Relaxed crystal structures

Na5SiP3 (C2/m), relaxed in r2SCAN:
{"group": "C2/m", "cell": {"a": 7.791, "b": 13.388, "c": 8.052, "beta": 103.92}, "sites": [["Si", "4i", 0.1287, 0, 0.8631], ["P", "4i", 0.1779, 0, 0.162], ["P", "8j", 0.2321, 0.1417, 0.7587], ["Na", "4i", 0.5602, 0, 0.3305], ["Na", "8j", 0.1244, 0.3237, 0.8878], ["Na", "8j", 0.6337, 0.3385, 0.3811]]}

Na5SiP3 (C2/m), relaxed in r2SCAN:
{"group": "C2/m", "cell": {"a": 7.71, "b": 13.779, "c": 7.078, "beta": 88.67}, "sites": [["Si", "4i", 0.1586, 0, 0.8501], ["P", "4i", 0.1398, 0, 0.1803], ["P", "8j", 0.2914, 0.1364, 0.7422], ["Na", "4g", 0, 0.197, 0], ["Na", "2b", 0.5, 0, 0], ["Na", "4h", 0, 0.1146, 0.5], ["Na", "2d", 0.5, 0, 0.5], ["Na", "8j", 0.1602, 0.3294, 0.693]]}

NaAlSi2 (I-42d), relaxed in r2SCAN:
{"group": "I-42d", "cell": {"a": 5.671, "c": 20.087}, "sites": [["Al", "4a", 0, 0, 0], ["Al", "4b", 0, 0, 0.5], ["Si", "16e", 0.144, 0.3355, 0.0684], ["Na", "8d", 0.6521, 0.25, 0.125]]}
